Relaxed point defects in LiCuGa2Te4 (I-4)

Each is one defect in a periodic cell, named by the atoms that it adds and removes. Nearby atoms may have rearranged, and its site needn't be the most stable one. Unless it was free, the lattice is the bulk crystal's, which may come from another functional.

One Te vacancy (Cu6Ga12Li6Te23, charge +2), relaxed in r2SCAN+rVV10:
47
Lattice="3.0568 -9.1703 -5.9854 3.0568 9.1703 -5.9854 9.1703 -3.0568 5.9854" pbc="T T T"
Cu 6.08 -3.131 -9.044
Ga 9.514 -0.497 -8.583
Cu 5.696 3.391 -8.65
Te 4.493 -4.535 -7.588
Te 4.644 1.431 -7.554
Te 7.529 -1.661 -7.482
Ga 6.416 -5.688 -6.419
Ga 6.158 0.02 -5.95
Ga 6.073 6.076 -6
Li 3.116 -9.078 -5.883
Li 9.157 -3.142 -5.878
Ga 12.27 -0.014 -5.922
Te 13.78 -4.631 -4.476
Te 4.574 -1.444 -4.467
Te 7.729 1.471 -4.475
Te 4.579 4.585 -4.476
Te 7.571 -4.731 -4.357
Te 10.708 -1.489 -4.438
Ga 6.197 3.062 -3.065
Cu 9.217 -6.222 -3.009
Ga 12.193 -3.124 -3.02
Ga 6.054 -3.009 -2.995
Cu 3 0 -3.033
Cu 9.184 -0.023 -2.976
Cu 9.17 6.135 -2.962
Te 10.578 -4.608 -1.566
Te 10.673 1.523 -1.559
Te 4.52 1.55 -1.639
Te 10.681 -10.706 -1.502
Te 7.713 -7.692 -1.53
Te 4.543 -4.6 -1.532
Te 1.581 -1.474 -1.492
Te 7.652 -1.505 -1.55
Te 7.677 4.599 -1.525
Li 12.253 -0.034 -0.076
Li 6.095 0.083 -0.052
Li 6.142 -6.12 -0.029
Li 12.207 -6.017 -0.015
Ga 9.119 -3.055 -0.026
Ga 9.205 3.057 -0.045
Te 10.689 -7.577 1.507
Te 7.6 -4.51 1.536
Te 4.638 -1.602 1.454
Te 10.705 -1.591 1.46
Te 7.665 1.564 1.474
Ga 9.141 -0.076 2.897
Ga 9.137 -6.04 3.013

One Te vacancy (Cu6Ga12Li6Te23, charge -2), relaxed in r2SCAN+rVV10:
47
Lattice="3.0568 -9.1703 -5.9854 3.0568 9.1703 -5.9854 9.1703 -3.0568 5.9854" pbc="T T T"
Cu 6.141 -2.987 -9.008
Cu 5.781 3.326 -8.67
Te 4.671 -4.557 -7.602
Te 7.666 -1.614 -7.464
Te 4.659 1.424 -7.494
Ga 6.184 -0.149 -5.967
Li 3.101 3.039 -5.993
Ga 5.491 -6.651 -5.885
Li 9.072 -3.27 -5.879
Li 3.543 -8.704 -5.633
Te 7.366 -4.899 -4.544
Te 13.868 -4.524 -4.545
Te 10.705 -1.515 -4.495
Te 7.674 1.468 -4.498
Te 4.624 4.639 -4.457
Te 4.557 -1.513 -4.423
Ga 5.62 -8.854 -3.331
Cu 9.102 -6.098 -3.064
Ga 6.147 -3.152 -3.069
Ga 12.244 -3.088 -3.046
Cu 9.199 -0.009 -3.032
Ga 6.123 3.008 -2.984
Cu 3.091 0.016 -2.948
Te 7.691 -7.739 -1.658
Te 10.632 -4.613 -1.609
Te 7.702 -1.56 -1.593
Te 10.7 1.527 -1.57
Te 7.731 4.604 -1.565
Te 10.789 -10.703 -1.479
Te 4.586 -4.623 -1.498
Te 4.541 1.567 -1.506
Te 1.624 -1.47 -1.421
Ga 9.154 -9.172 -0.08
Li 12.277 -6.109 -0.106
Li 6.083 -0.057 -0.054
Li 6.262 -6.19 -0.04
Ga 9.216 -3.041 -0.033
Ga 9.239 3.097 -0.036
Ga 3.171 -3.035 0.071
Te 7.643 1.617 1.445
Te 10.714 -7.649 1.488
Te 7.676 -4.502 1.545
Te 10.709 -1.564 1.544
Te 4.566 -1.508 1.623
Ga 9.236 -6.039 3.029
Cu 6.173 -2.983 3.013
Ga 9.17 0.105 2.98

One Li vacancy (Cu6Ga12Li5Te24, charge -1), relaxed in r2SCAN+rVV10:
47
Lattice="3.0568 -9.1703 -5.9854 3.0568 9.1703 -5.9854 9.1703 -3.0568 5.9854" pbc="T T T"
Cu 6.074 -3.003 -9.041
Te 4.639 -4.567 -7.556
Te 7.579 -1.527 -7.531
Te 4.635 1.526 -7.53
Ga 6.052 -6.136 -5.975
Li 3.064 -3.068 -5.989
Li 9.161 -3.06 -5.999
Ga 6.098 -0.006 -5.98
Li 3.056 3.051 -5.986
Te 4.5 -7.711 -4.58
Te 13.851 -4.52 -4.574
Te 7.62 -4.65 -4.462
Te 10.702 -1.492 -4.454
Te 4.592 4.642 -4.451
Te 4.558 -1.474 -4.417
Te 7.641 1.48 -4.449
Cu 3.098 -6.181 -3.06
Ga 6.079 -9.141 -3.041
Cu 9.166 -6.117 -2.995
Ga 6.111 -3.067 -2.991
Ga 12.271 -3.098 -3.039
Cu 9.177 -0.006 -2.995
Ga 6.111 3.063 -2.979
Cu 2.99 -0.038 -2.92
Te 4.517 -4.603 -1.564
Te 7.691 -7.657 -1.549
Te 10.663 -4.593 -1.548
Te 7.693 -1.531 -1.53
Te 4.521 1.53 -1.529
Te 10.655 1.526 -1.535
Te 7.712 4.583 -1.527
Te 10.768 -10.778 -1.413
Te 1.472 -1.455 -1.404
Ga 9.194 -9.21 -0.035
Li 6.122 -6.108 -0.009
Ga 9.182 -3.068 0.006
Ga 3.048 -3.029 -0.029
Li 6.108 0.005 0.006
Ga 9.222 3.081 0.035
Te 10.702 -7.698 1.534
Te 10.699 -1.579 1.548
Te 7.659 1.582 1.539
Te 7.656 -4.543 1.554
Te 4.604 -1.592 1.56
Ga 9.226 -6.095 3.037
Ga 9.132 -0.033 3.034
Cu 6.18 -3.017 3.056

One Cu vacancy (Cu5Ga12Li6Te24, charge -1), relaxed in r2SCAN+rVV10:
47
Lattice="3.0568 -9.1703 -5.9854 3.0568 9.1703 -5.9854 9.1703 -3.0568 5.9854" pbc="T T T"
Cu 6.121 -3.069 -8.986
Te 4.735 1.524 -7.628
Te 4.649 -4.585 -7.499
Te 7.609 -1.552 -7.521
Li 3.124 2.999 -6.067
Ga 6.122 -6.154 -5.961
Li 9.181 -3.065 -5.997
Ga 6.076 -0.009 -6.02
Li 3.098 -9.097 -5.907
Te 7.662 -4.623 -4.455
Te 4.59 -1.493 -4.453
Te 10.698 -1.506 -4.453
Te 7.646 1.471 -4.482
Te 4.595 4.635 -4.485
Te 4.596 -7.498 -4.351
Te 13.753 -4.636 -4.448
Ga 6.095 -9.166 -3.025
Cu 9.159 -6.114 -2.974
Ga 6.111 -3.075 -2.965
Cu 3.052 -0.016 -2.993
Cu 9.182 0.005 -3.011
Ga 6.124 3.055 -3.024
Ga 12.242 -3.053 -2.948
Te 4.436 -4.583 -1.653
Te 4.552 1.523 -1.553
Te 10.647 -10.686 -1.506
Te 7.667 -7.641 -1.528
Te 10.656 -4.604 -1.508
Te 1.541 -1.49 -1.513
Te 7.706 -1.522 -1.54
Te 10.654 1.529 -1.536
Te 7.699 4.58 -1.543
Li 6.038 -6.048 -0.077
Ga 9.165 -9.12 0.035
Ga 3.092 -3.05 -0.047
Ga 9.171 -3.057 0.005
Li 6.123 0.001 -0.007
Ga 9.176 3.047 0.004
Li 12.176 -6.182 0.068
Te 7.616 -4.53 1.52
Te 4.595 -1.576 1.53
Te 10.716 -1.567 1.523
Te 10.688 -7.764 1.644
Te 7.644 1.572 1.554
Ga 9.176 -6.104 2.965
Cu 6.124 -3.04 3.001
Ga 9.186 -0.006 3.015

One Ga vacancy (Cu6Ga11Li6Te24, charge -3), loosely relaxed in r2SCAN+rVV10:
47
Lattice="3.0568 -9.1703 -5.9854 3.0568 9.1703 -5.9854 9.1703 -3.0568 5.9854" pbc="T T T"
Cu 6.148 -3.15 -9.044
Ga 9.169 -0.039 -8.975
Cu 6.09 3.059 -8.9
Te 4.614 -4.588 -7.497
Te 7.612 -1.598 -7.535
Te 4.652 1.503 -7.421
Ga 6.126 -6.262 -6.05
Li 9.293 -3.171 -6.087
Li 15.272 -3.055 -5.983
Ga 6.294 -0.002 -5.905
Li 9.066 2.941 -5.879
Li 3.15 3.182 -5.875
Ga 5.976 6.112 -5.916
Te 7.611 -4.653 -4.499
Te 4.597 -1.502 -4.478
Te 10.708 -1.505 -4.456
Te 4.545 -7.6 -4.396
Te 13.786 -4.646 -4.416
Te 7.508 1.505 -4.283
Te 4.763 4.586 -4.311
Cu 9.18 0.043 -3.059
Cu 9.161 -6.122 -3.036
Ga 6.094 -3.095 -3.002
Ga 12.287 -3.035 -2.978
Cu 3.132 0.034 -2.959
Ga 12.197 3.064 -2.954
Cu 9.087 6.115 -2.937
Te 4.574 1.697 -1.697
Te 7.649 4.428 -1.699
Te 10.641 -10.688 -1.558
Te 10.636 -4.576 -1.56
Te 1.578 -1.48 -1.574
Te 7.689 -1.522 -1.568
Te 7.675 -7.624 -1.525
Te 4.521 -4.563 -1.475
Te 10.669 1.51 -1.493
Li 6.002 0.1 -0.141
Ga 9.144 3.191 -0.078
Ga 9.166 -9.169 -0.002
Li 12.204 -6.109 -0.009
Ga 9.139 -3.05 -0.004
Te 7.609 -4.531 1.543
Te 10.701 -1.576 1.524
Te 4.602 -1.531 1.483
Te 7.647 1.588 1.47
Te 10.693 -7.69 1.559
Ga 9.168 0.038 2.968

One Ga vacancy (Cu6Ga11Li6Te24, charge -2, atomic moments summing to 0.7 μB), relaxed in r2SCAN+rVV10:
47
Lattice="3.0568 -9.1703 -5.9854 3.0568 9.1703 -5.9854 9.1703 -3.0568 5.9854" pbc="T T T"
Cu 6.132 -3.124 -9.006
Ga 9.172 -0.03 -8.972
Cu 6.092 3.059 -8.91
Te 4.619 -4.593 -7.499
Te 7.623 -1.583 -7.517
Te 4.652 1.505 -7.438
Li 9.302 -3.184 -6.095
Ga 6.129 -6.263 -6.037
Ga 6.259 0.001 -5.908
Li 9.085 2.968 -5.889
Li 3.129 3.128 -5.885
Ga 6.031 6.106 -5.92
Te 7.615 -4.653 -4.507
Te 4.591 -1.498 -4.471
Te 10.699 -1.507 -4.459
Te 4.549 -7.6 -4.398
Te 13.791 -4.641 -4.423
Te 7.535 1.512 -4.299
Te 4.71 4.596 -4.338
Cu 9.149 -6.128 -3.043
Ga 6.104 -3.092 -3.006
Ga 12.271 -3.046 -2.963
Cu 9.194 0.031 -3.029
Ga 12.208 3.065 -2.953
Cu 3.121 0.027 -2.943
Cu 9.094 6.123 -2.942
Te 4.561 1.722 -1.732
Te 7.668 4.42 -1.727
Te 10.636 -10.686 -1.551
Te 10.629 -4.591 -1.565
Te 7.688 -1.524 -1.56
Te 7.676 -7.622 -1.524
Te 4.53 -4.573 -1.488
Te 1.584 -1.493 -1.55
Te 10.66 1.517 -1.493
Li 5.996 0.112 -0.158
Ga 9.136 3.188 -0.06
Li 12.22 -12.216 -0.001
Ga 9.165 -9.162 0.004
Li 12.202 -6.11 -0.005
Ga 9.146 -3.062 -0.001
Te 10.693 -1.591 1.536
Te 4.612 -1.525 1.488
Te 7.641 1.589 1.468
Te 10.695 -7.69 1.562
Te 7.618 -4.524 1.552
Ga 9.158 0.034 2.973

One interstitial Te atom (Cu6Ga12Li6Te25, charge -2), relaxed in r2SCAN+rVV10:
49
Lattice="3.0568 -9.1703 -5.9854 3.0568 9.1703 -5.9854 9.1703 -3.0568 5.9854" pbc="T T T"
Cu 6.112 -3.071 -9.005
Ga 9.13 -0.087 -9.021
Te 4.669 -4.665 -7.58
Te 4.604 1.577 -7.598
Te 7.57 -1.552 -7.519
Ga 6.181 -6.259 -6.188
Li 9.218 -3.058 -6.033
Ga 6.038 0.005 -6.049
Ga 6.185 5.952 -5.963
Te 4.374 -1.658 -4.845
Te 7.564 -4.651 -4.666
Te 7.638 1.632 -4.698
Te 4.626 -7.63 -4.526
Te 13.889 -4.52 -4.491
Te 10.723 -1.438 -4.525
Te 4.61 4.551 -4.394
Te 2.229 1.263 -3.99
Te 10.913 -6.825 -3.829
Ga 5.925 -3.146 -3.38
Cu 9.099 0.072 -3.238
Cu 3.057 -6.139 -3.109
Ga 12.207 -3.05 -3.04
Ga 6.157 2.933 -2.953
Cu 8.756 -5.891 -2.876
Ga 12.218 2.925 -2.926
Cu 3.524 -0.481 -2.741
Te 7.196 -1.319 -2.208
Te 4.573 -4.646 -1.66
Te 10.721 -10.663 -1.579
Te 10.306 -4.203 -1.561
Te 7.721 4.57 -1.576
Te 7.629 -7.708 -1.528
Te 1.659 -1.694 -1.47
Te 10.555 1.423 -1.509
Te 4.856 1.278 -1.325
Li 11.894 -6.133 -0.566
Li 6.287 -5.897 -0.069
Li 0.082 0.023 -0.133
Ga 9.257 -9.193 -0.047
Li 12.168 -0.099 0.076
Ga 9.181 3.13 0.071
Ga 9.561 -2.81 0.503
Te 8.271 -0.595 0.481
Li 5.974 0.747 1.114
Te 10.752 -7.638 1.444
Te 4.613 -1.629 1.524
Te 7.821 -4.492 1.625
Ga 9.395 -0.124 2.772
Cu 6.167 -3.064 3.015

One interstitial Te atom (Cu6Ga12Li6Te25, charge -1, atomic moments summing to 0.6 μB), loosely relaxed in r2SCAN+rVV10:
49
Lattice="3.0568 -9.1703 -5.9854 3.0568 9.1703 -5.9854 9.1703 -3.0568 5.9854" pbc="T T T"
Cu 6.079 -3.082 -8.977
Ga 9.112 -0.109 -8.994
Te 4.614 1.578 -7.588
Te 4.657 -4.681 -7.542
Te 7.544 -1.567 -7.494
Ga 6.167 -6.232 -6.118
Li 9.202 -3.058 -6.019
Ga 6.048 0.021 -6.036
Ga 6.153 5.968 -5.942
Te 4.397 -1.591 -4.742
Te 7.64 1.673 -4.708
Te 7.588 -4.652 -4.604
Te 10.757 -1.456 -4.552
Te 4.624 -7.633 -4.492
Te 13.895 -4.53 -4.492
Te 4.588 4.561 -4.377
Te 2.117 1.345 -4.048
Te 10.983 -6.946 -3.898
Ga 5.916 -3.175 -3.283
Cu 9.198 0.143 -3.327
Cu 3.064 -6.135 -3.089
Ga 12.238 -3.041 -3.045
Ga 6.154 2.963 -2.953
Cu 9.196 6.091 -2.981
Cu 8.84 -5.968 -2.893
Ga 12.251 2.931 -2.932
Cu 3.438 -0.343 -2.728
Te 7.227 -1.19 -2.352
Te 10.707 -10.699 -1.595
Te 4.559 -4.655 -1.602
Te 10.368 -4.267 -1.587
Te 7.716 4.573 -1.556
Te 7.648 -7.731 -1.536
Te 1.648 -1.675 -1.468
Te 10.591 1.43 -1.538
Te 4.818 1.343 -1.323
Li 11.972 -6.108 -0.455
Ga 9.28 -9.188 -0.054
Li 6.326 -5.923 -0.083
Li 0.093 0.032 -0.116
Li 12.193 -0.067 0.045
Ga 9.23 3.125 0.022
Te 8.157 -0.764 0.294
Ga 9.542 -2.91 0.461
Li 5.93 0.729 1.096
Te 10.768 -7.648 1.453
Te 4.587 -1.632 1.539
Te 7.81 -4.519 1.639
Ga 9.283 -0.105 2.794

One interstitial Ga atom (Cu6Ga13Li6Te24, charge +3), relaxed in r2SCAN+rVV10:
49
Lattice="3.0568 -9.1703 -5.9854 3.0568 9.1703 -5.9854 9.1703 -3.0568 5.9854" pbc="T T T"
Cu 6.176 -3.022 -8.96
Cu 6.156 3.016 -8.927
Te 4.696 -4.568 -7.538
Te 7.638 -1.52 -7.492
Te 4.678 1.582 -7.414
Li 3.088 -9.136 -5.967
Ga 6.101 -6.161 -6.006
Ga 6.207 0.025 -5.957
Li 9.168 2.945 -6.012
Li 9.229 -2.922 -5.9
Ga 12.195 0.009 -5.922
Li 3.112 3.103 -5.902
Te 7.656 -4.623 -4.555
Te 4.556 -1.474 -4.56
Te 4.635 4.713 -4.459
Te 4.608 -7.602 -4.432
Te 13.836 -4.528 -4.351
Te 10.692 -1.377 -4.266
Te 7.703 1.445 -4.318
Ga 5.932 -3.213 -3.214
Ga 6.131 -9.196 -3.004
Cu 9.042 -6.024 -2.951
Cu 3.184 -0.062 -2.968
Ga 6.152 3.126 -3.021
Ga 12.288 -2.966 -2.917
Cu 9.176 0.041 -2.648
Te 7.73 -7.674 -1.564
Te 10.703 -4.632 -1.596
Te 1.589 -1.454 -1.561
Te 4.539 1.579 -1.622
Te 10.58 -10.759 -1.453
Te 4.557 -4.611 -1.51
Te 7.559 -1.697 -1.542
Te 10.782 1.751 -1.463
Te 7.656 4.684 -1.51
Li 12.238 -6.159 -0.065
Ga 9.077 -3.301 -0.06
Ga 9.168 0.014 -0.142
Ga 3.104 -3.005 -0.035
Li 6.022 0.042 -0.031
Ga 9.235 3.339 0.034
Te 10.81 -7.748 1.51
Te 4.624 -1.569 1.528
Te 10.539 -1.61 1.517
Te 7.742 1.591 1.514
Te 7.571 -4.631 1.556
Ga 9.394 -6.023 2.797
Cu 6.113 -3.061 2.986
Ga 9.127 -0.018 3.234

Te in place of one Li atom (Cu6Ga12Li5Te25, charge +1), relaxed in r2SCAN+rVV10:
48
Lattice="3.0568 -9.1703 -5.9854 3.0568 9.1703 -5.9854 9.1703 -3.0568 5.9854" pbc="T T T"
Cu 6.223 -3.114 -8.904
Te 4.671 -4.579 -7.472
Te 7.631 -1.489 -7.529
Te 4.68 1.569 -7.523
Li 9.163 -3.041 -6.013
Ga 6.126 -0.001 -5.99
Ga 6.149 -6.115 -5.92
Ga 12.142 0.095 -5.933
Li 9.141 3.084 -5.936
Ga 6.175 6.019 -5.933
Te 4.598 -7.611 -4.503
Te 4.604 -1.495 -4.471
Te 10.677 -1.485 -4.46
Te 4.577 4.589 -4.457
Te 7.687 -4.598 -4.45
Te 7.65 1.469 -4.442
Te 13.545 -4.891 -4.221
Cu 9.046 6.045 -3.113
Ga 6.11 -9.088 -3.003
Cu 3.13 -6.145 -3.032
Cu 9.163 -6.1 -2.984
Ga 6.143 -3.055 -2.988
Cu 9.172 -0.008 -2.986
Cu 3.147 0.056 -3.039
Ga 6.114 3.024 -2.989
Ga 12.223 2.978 -3.048
Ga 12.186 -2.96 -2.907
Te 10.338 -10.452 -1.812
Te 1.796 -1.698 -1.712
Te 4.568 -4.619 -1.56
Te 7.647 -7.551 -1.511
Te 10.644 -4.578 -1.521
Te 7.698 -1.521 -1.524
Te 4.555 1.535 -1.504
Te 10.653 1.508 -1.527
Te 7.658 4.59 -1.543
Te 11.621 5.598 -0.514
Li 12.22 -6.109 -0.011
Ga 9.159 -3.057 0.008
Li 6.09 -0.047 -0.028
Li 12.227 -0.019 -0.015
Ga 9.048 2.96 -0.044
Te 10.742 -7.737 1.511
Te 7.657 -4.545 1.547
Te 10.714 -1.581 1.538
Te 4.53 -1.549 1.495
Te 7.563 1.518 1.547
Ga 9.251 0.064 2.96

Te in place of one Li atom (Cu6Ga12Li5Te25, charge -1), loosely relaxed in r2SCAN+rVV10:
48
Lattice="3.0568 -9.1703 -5.9854 3.0568 9.1703 -5.9854 9.1703 -3.0568 5.9854" pbc="T T T"
Cu 6.04 -2.973 -9.039
Te 4.608 -4.532 -7.556
Te 7.613 -1.471 -7.635
Te 4.573 1.586 -7.543
Ga 6.181 0.084 -6.129
Ga 6.033 -6.093 -6.003
Li 9.13 -2.973 -6.034
Ga 12.066 0.122 -5.901
Li 9.15 2.938 -5.937
Te 4.749 -1.503 -4.659
Te 4.425 -7.625 -4.631
Te 7.684 -4.662 -4.532
Te 4.616 4.71 -4.464
Te 13.669 -4.496 -4.42
Te 10.57 -1.452 -4.387
Te 7.578 1.505 -4.413
Cu 3.37 0.087 -3.164
Ga 6.033 -9.057 -3.122
Cu 2.971 -6.095 -3.12
Ga 6.162 -3.13 -3.054
Cu 9.127 -6.109 -2.966
Ga 6.093 3.141 -2.955
Ga 12.094 -3.059 -2.918
Cu 9.017 -0.023 -2.933
Ga 11.76 3.212 -2.897
Cu 9.168 6.235 -2.764
Te 2.644 -2.099 -1.955
Te 7.585 -7.595 -1.563
Te 4.697 -4.842 -1.645
Te 7.594 -1.569 -1.5
Te 4.555 1.59 -1.516
Te 10.551 -4.601 -1.446
Te 10.467 1.45 -1.434
Te 7.681 4.597 -1.441
Te 10.605 -10.61 -1.258
Li 6.093 0.029 -0.001
Li 12.138 -6.17 0.06
Ga 9.054 -3.093 0.079
Li 12.18 -0.006 0.07
Ga 9.124 3.045 0.148
Ga 3.462 -3.24 0.164
Te 7.286 -4.434 1.468
Te 10.648 -1.655 1.615
Te 7.597 1.527 1.64
Te 10.435 -7.516 1.678
Te 4.691 -1.491 1.671
Ga 9.117 -0.073 3.109
Te 9.453 -4.091 4.737

Te in place of one Li atom (Cu6Ga12Li5Te25, charge -3), relaxed in r2SCAN+rVV10:
48
Lattice="3.0568 -9.1703 -5.9854 3.0568 9.1703 -5.9854 9.1703 -3.0568 5.9854" pbc="T T T"
Cu 6.081 -2.984 -9.046
Cu 5.68 3.48 -8.778
Te 4.579 -4.501 -7.611
Te 7.597 -1.461 -7.604
Te 4.513 1.557 -7.484
Ga 12.238 -0.233 -6.169
Li 9.092 -3.02 -6.061
Ga 6.16 0.026 -6.064
Li 3.1 3.266 -5.965
Ga 5.892 -6.036 -5.903
Te 7.624 -4.597 -4.484
Te 13.781 -4.513 -4.542
Te 10.632 -1.52 -4.483
Te 4.598 -1.401 -4.525
Te 7.598 1.55 -4.464
Te 4.728 4.745 -4.406
Te 4.316 -7.018 -4.137
Ga 6.107 -9.178 -3.372
Ga 11.84 3.027 -3.327
Cu 2.878 0.047 -3.165
Cu 9.094 0 -3.056
Cu 9.079 -6.123 -2.971
Ga 6.032 -3.076 -3.026
Ga 12.172 -3.095 -3.017
Ga 5.981 3.007 -2.898
Cu 9.493 5.891 -2.564
Te 1.686 -2.069 -2.322
Te 7.663 -7.804 -1.629
Te 7.603 -1.493 -1.592
Te 10.548 1.53 -1.572
Te 10.562 -4.582 -1.505
Te 4.322 1.481 -1.478
Te 4.436 -4.456 -1.438
Te 7.665 4.494 -1.426
Te 11.041 -10.952 -1.207
Li 6.048 -6.214 -0.228
Li 12.167 -6.119 0.044
Ga 9.053 -3.021 -0.015
Li 5.999 -0.039 0.04
Ga 9.162 3.021 0.12
Te 1.957 -0.637 0.296
Ga 3.47 -2.752 0.387
Te 7.343 -4.5 1.349
Te 10.414 -7.692 1.351
Te 10.601 -1.447 1.424
Te 7.575 1.538 1.586
Te 5.187 -1.638 2.001
Ga 9.067 -0.075 3.092

Te in place of one Li atom (Cu6Ga12Li5Te25, charge -2, atomic moments summing to 0.6 μB), relaxed in r2SCAN+rVV10:
48
Lattice="3.0568 -9.1703 -5.9854 3.0568 9.1703 -5.9854 9.1703 -3.0568 5.9854" pbc="T T T"
Cu 6.038 -2.997 -9.027
Cu 5.765 3.375 -8.802
Te 4.573 -4.521 -7.569
Te 7.573 -1.485 -7.6
Te 4.518 1.546 -7.485
Ga 12.225 -0.205 -6.129
Ga 6.169 0.054 -6.064
Li 9.102 -3.016 -6.044
Li 3.105 3.245 -5.972
Ga 5.965 -6.048 -5.93
Te 4.63 -1.417 -4.555
Te 7.632 -4.596 -4.468
Te 13.755 -4.519 -4.518
Te 10.634 -1.511 -4.464
Te 7.615 1.554 -4.461
Te 4.687 4.715 -4.376
Te 4.416 -7.141 -4.168
Ga 6.055 -9.196 -3.293
Cu 2.957 0.111 -3.258
Ga 11.852 3.025 -3.269
Ga 6.049 -3.061 -3.017
Ga 12.154 -3.105 -2.998
Cu 9.105 0.011 -3.045
Cu 9.069 -6.121 -2.949
Ga 6.013 3.009 -2.901
Cu 9.424 5.984 -2.602
Te 1.77 -2.01 -2.41
Te 7.655 -7.79 -1.59
Te 7.612 -1.484 -1.583
Te 10.549 -4.581 -1.486
Te 4.446 -4.465 -1.455
Te 4.355 1.478 -1.507
Te 10.554 1.532 -1.545
Te 7.66 4.512 -1.431
Te 10.995 -10.918 -1.219
Li 6.059 -6.181 -0.193
Li 12.162 -6.112 0.035
Ga 9.056 -3.01 -0.006
Li 6.028 -0.003 0.02
Ga 9.146 3.03 0.126
Te 1.833 -0.754 0.157
Ga 3.384 -2.832 0.376
Te 10.463 -7.702 1.397
Te 7.355 -4.473 1.39
Te 10.591 -1.418 1.415
Te 7.567 1.552 1.604
Te 5.07 -1.592 1.93
Ga 9.066 -0.059 3.093

Te in place of one Cu atom (Cu5Ga12Li6Te25, charge +3), loosely relaxed in r2SCAN+rVV10:
48
Lattice="3.0568 -9.1703 -5.9854 3.0568 9.1703 -5.9854 9.1703 -3.0568 5.9854" pbc="T T T"
Cu 6.073 -3.085 -8.995
Te 6.112 3.033 -8.977
Ga 9.265 -0.131 -8.855
Te 4.617 -4.591 -7.527
Te 7.564 -1.596 -7.533
Te 4.397 1.286 -7.336
Ga 6.218 -6.029 -6.087
Ga 12.163 -0.075 -6.056
Li 9.177 -3.068 -6.004
Li 3.155 -2.984 -6.049
Ga 6.209 -0.087 -5.909
Li 9.216 2.983 -5.924
Ga 6.004 6.195 -5.885
Te 4.838 -7.84 -4.635
Te 13.752 -4.669 -4.476
Te 10.655 -1.469 -4.453
Te 7.696 -4.651 -4.442
Te 4.586 -1.48 -4.411
Te 7.651 1.487 -4.442
Te 4.565 4.617 -4.434
Ga 12.108 -3.188 -3.123
Ga 6.26 -2.961 -3.077
Cu 9.178 -6.163 -2.997
Cu 3.072 0.042 -3.003
Cu 9.172 0.023 -2.99
Ga 6.131 3.07 -2.988
Cu 9.156 6.101 -2.961
Ga 12.095 3.179 -2.884
Te 10.656 -10.697 -1.559
Te 1.6 -1.486 -1.561
Te 4.57 1.522 -1.562
Te 7.674 -7.628 -1.539
Te 10.61 -4.627 -1.527
Te 7.72 -1.475 -1.503
Te 10.629 1.523 -1.524
Te 7.685 4.59 -1.53
Te 4.736 -4.385 -1.363
Li 12.142 6.066 -0.058
Ga 9.185 -3.039 0.002
Li 6.103 0.024 -0.004
Li 12.173 0.075 0.038
Ga 9.131 3.04 -0.007
Te 10.474 -7.415 1.353
Te 7.603 -4.49 1.518
Te 4.632 -1.585 1.535
Te 10.716 -1.576 1.529
Te 7.632 1.557 1.53
Ga 9.176 -0.003 2.961

Te in place of one Cu atom (Cu5Ga12Li6Te25, charge +1), loosely relaxed in r2SCAN+rVV10:
48
Lattice="3.0568 -9.1703 -5.9854 3.0568 9.1703 -5.9854 9.1703 -3.0568 5.9854" pbc="T T T"
Cu 6.093 -3.085 -9.023
Te 5.352 3.428 -8.382
Te 7.597 -1.55 -7.619
Te 4.698 -4.631 -7.544
Te 4.174 1.057 -7.153
Li 9.178 -3.028 -6.077
Ga 12.16 -0.115 -6.068
Ga 6.215 -6.172 -6.044
Li 3.221 -3.058 -6.032
Ga 6.206 -0.138 -5.953
Li 9.257 2.986 -5.954
Li 3.176 -9.111 -5.922
Te 7.757 -4.661 -4.524
Te 13.787 -4.665 -4.523
Te 7.662 1.468 -4.505
Te 4.643 4.66 -4.459
Te 4.694 -7.507 -4.446
Te 4.655 -1.549 -4.38
Te 10.679 -1.525 -4.45
Ga 6.109 -9.164 -3.084
Ga 12.105 -3.289 -3.101
Ga 6.294 -3.074 -3.063
Cu 9.123 -6.212 -3.021
Cu 3.087 0.01 -3.019
Cu 9.186 0.012 -3.029
Ga 6.156 3.055 -3.025
Te 7.658 -7.703 -1.557
Te 4.627 1.492 -1.596
Te 10.629 1.554 -1.588
Te 7.703 4.593 -1.561
Te 10.702 -10.742 -1.499
Te 10.584 -4.751 -1.522
Te 1.612 -1.493 -1.548
Te 7.782 -1.532 -1.549
Te 4.731 -4.462 -1.403
Li 6.183 -0.01 -0.054
Ga 9.246 -3.056 -0.004
Ga 3.093 -2.969 0.049
Li 12.218 0.148 -0.008
Ga 9.147 3.041 -0.03
Te 10.445 -7.425 1.333
Te 7.57 -4.409 1.501
Te 4.656 -1.516 1.535
Te 10.726 -1.54 1.547
Te 7.657 1.548 1.527
Ga 9.036 -5.931 3.026
Cu 6.096 -2.99 3.026
Ga 9.173 -0.016 3.008

Li in place of one Te atom (Cu6Ga12Li7Te23, charge +1), relaxed in r2SCAN+rVV10:
48
Lattice="3.0568 -9.1703 -5.9854 3.0568 9.1703 -5.9854 9.1703 -3.0568 5.9854" pbc="T T T"
Li 6.146 0.037 -11.865
Cu 6.143 -3.109 -8.86
Cu 5.636 3.409 -8.743
Te 7.638 -1.218 -7.885
Te 4.529 1.496 -7.573
Li 7.569 1.695 -7.594
Te 4.803 -4.851 -7.39
Li 9.005 -2.979 -6.288
Li 3.155 -3.156 -6.155
Ga 6.064 -0.115 -6.073
Ga 6.094 6.099 -5.996
Ga 6.169 -6.578 -5.753
Te 7.677 -4.708 -4.586
Te 10.628 -1.529 -4.606
Te 7.617 1.463 -4.583
Te 4.584 -1.574 -4.523
Te 4.574 4.617 -4.451
Te 13.774 -4.734 -4.436
Ga 6.162 -8.649 -3.808
Ga 6.206 -3.117 -3.115
Ga 12.17 -3.096 -3.139
Cu 9.178 -0.012 -3.131
Cu 9.195 -6.083 -3.039
Cu 3.107 -0.047 -3.046
Ga 6.118 3.021 -3.024
Te 7.598 -7.587 -1.716
Te 7.76 -1.573 -1.651
Te 4.536 -4.599 -1.624
Te 10.699 -4.613 -1.582
Te 4.653 1.365 -1.566
Te 10.612 1.526 -1.635
Te 7.681 4.574 -1.574
Te 10.68 -10.672 -1.506
Te 1.592 -1.498 -1.541
Ga 9.056 -9.155 -0.12
Ga 9.249 -3.044 -0.061
Li 12.196 0.068 -0.057
Li 6.229 -6.002 0.024
Li 6.262 -0.114 -0.031
Ga 9.151 3.026 -0.038
Te 10.582 -7.586 1.388
Te 7.645 -4.399 1.529
Te 4.596 -1.58 1.477
Te 10.77 -1.585 1.497
Te 7.683 1.538 1.551
Ga 9.114 -6.034 2.973
Cu 6.102 -2.993 3.043
Ga 9.255 -0.025 2.994
